Relaxed surfaces of Sn5Ni12Au2Hg (Fmm2)

Miller indices refer to the conventional cell with roughly a = 5.2 Å, b = 48.8 Å, c = 9.1 Å. A slab's termination, or an adsorbate's site, needn't be the most stable one. Unless it was free, the lattice is the bulk crystal's, which may come from another functional.

A (010) slab with O added as an adsorbate (4 Au, 2 Hg, 24 Ni, 1 O and 10 Sn atoms), relaxed in r2SCAN with the first 33 atoms held:
41
Lattice="5.1979 0 0 -2.5698 4.5182 0 0 0 37.2684" pbc="T T F"
Hg 0.003 3.022 5.706
Au 2.592 1.516 6.606
Au -2.564 4.515 6.662
Ni 1.332 0.771 8.843
Ni 3.876 0.769 8.838
Ni 2.617 2.979 8.843
Sn 0.018 3.013 8.873
Ni 2.604 0.075 10.961
Ni 1.38 2.22 10.961
Ni 3.851 2.218 10.961
Sn -2.566 4.516 10.973
Ni 1.374 0.795 13.087
Ni 3.836 0.792 13.088
Ni 2.616 2.931 13.087
Sn 0.018 3.013 13.065
Sn -2.566 4.516 15.14
Ni 2.603 0.017 15.272
Ni 1.332 2.248 15.269
Ni 3.9 2.248 15.272
Sn 2.614 1.503 17.384
Sn 0.02 3.012 17.384
Ni 2.603 0.017 19.497
Ni 1.332 2.248 19.5
Ni 3.9 2.248 19.497
Sn -2.566 4.516 19.628
Ni 1.374 0.795 21.682
Ni 3.836 0.792 21.681
Ni 2.616 2.931 21.682
Sn 0.018 3.013 21.704
Ni 2.604 0.075 23.807
Ni 1.38 2.22 23.807
Ni 3.851 2.218 23.807
Sn -2.566 4.516 23.796
Ni 1.335 0.763 25.892
Sn 0.038 3.013 25.922
Ni 2.645 2.959 25.932
Ni 3.897 0.744 25.968
Au 5.185 0.007 28.082
Au 2.49 1.617 28.131
Hg -0.152 2.551 29.087
O 1.787 0.042 29.441

A (010) slab with O2H added as an adsorbate (4 Au, 1 H, 2 Hg, 24 Ni, 2 O and 10 Sn atoms), relaxed in r2SCAN with the first 33 atoms held:
43
Lattice="5.1979 0 0 -2.5698 4.5182 0 0 0 37.2684" pbc="T T F"
Hg 0.003 3.022 5.706
Au 2.592 1.516 6.606
Au -2.564 4.515 6.662
Ni 1.332 0.771 8.843
Ni 3.876 0.769 8.838
Ni 2.617 2.979 8.843
Sn 0.018 3.013 8.873
Ni 2.604 0.075 10.961
Ni 1.38 2.22 10.961
Ni 3.851 2.218 10.961
Sn -2.566 4.516 10.973
Ni 1.374 0.795 13.087
Ni 3.836 0.792 13.088
Ni 2.616 2.931 13.087
Sn 0.018 3.013 13.065
Sn -2.566 4.516 15.14
Ni 2.603 0.017 15.272
Ni 1.332 2.248 15.269
Ni 3.9 2.248 15.272
Sn 2.614 1.503 17.384
Sn 0.02 3.012 17.384
Ni 2.603 0.017 19.497
Ni 1.332 2.248 19.5
Ni 3.9 2.248 19.497
Sn -2.566 4.516 19.628
Ni 1.374 0.795 21.682
Ni 3.836 0.792 21.681
Ni 2.616 2.931 21.682
Sn 0.018 3.013 21.704
Ni 2.604 0.075 23.807
Ni 1.38 2.22 23.807
Ni 3.851 2.218 23.807
Sn -2.566 4.516 23.796
Ni 1.316 0.771 25.918
Ni 3.888 0.767 25.916
Sn 0.004 3.025 25.938
Ni 2.609 2.996 25.915
Au 5.149 0.006 28.1
Au 2.718 1.447 28.098
Hg 0.606 2.618 29.288
O -1.304 3.655 29.892
O -1.144 4.509 31.062
H -1.765 4.079 31.664

A (010) slab (4 Au, 2 Hg, 24 Ni and 10 Sn atoms), relaxed in r2SCAN with the first 33 atoms held:
40
Lattice="5.1979 0 0 -2.5698 4.5182 0 0 0 37.2684" pbc="T T F"
Hg 0.003 3.022 5.706
Au 2.592 1.516 6.606
Au -2.564 4.515 6.662
Ni 1.332 0.771 8.843
Ni 3.876 0.769 8.838
Ni 2.617 2.979 8.843
Sn 0.018 3.013 8.873
Ni 2.604 0.075 10.961
Ni 1.38 2.22 10.961
Ni 3.851 2.218 10.961
Sn -2.566 4.516 10.973
Ni 1.374 0.795 13.087
Ni 3.836 0.792 13.088
Ni 2.616 2.931 13.087
Sn 0.018 3.013 13.065
Sn -2.566 4.516 15.14
Ni 2.603 0.017 15.272
Ni 1.332 2.248 15.269
Ni 3.9 2.248 15.272
Sn 2.614 1.503 17.384
Sn 0.02 3.012 17.384
Ni 2.603 0.017 19.497
Ni 1.332 2.248 19.5
Ni 3.9 2.248 19.497
Sn -2.566 4.516 19.628
Ni 1.374 0.795 21.682
Ni 3.836 0.792 21.681
Ni 2.616 2.931 21.682
Sn 0.018 3.013 21.704
Ni 2.604 0.075 23.807
Ni 1.38 2.22 23.807
Ni 3.851 2.218 23.807
Sn -2.566 4.516 23.796
Ni 1.333 0.771 25.927
Ni 3.878 0.767 25.932
Sn 0.018 3.013 25.892
Ni 2.617 2.978 25.929
Au -2.559 4.515 28.106
Au 2.597 1.51 28.167
Hg 0.01 3.021 29.045
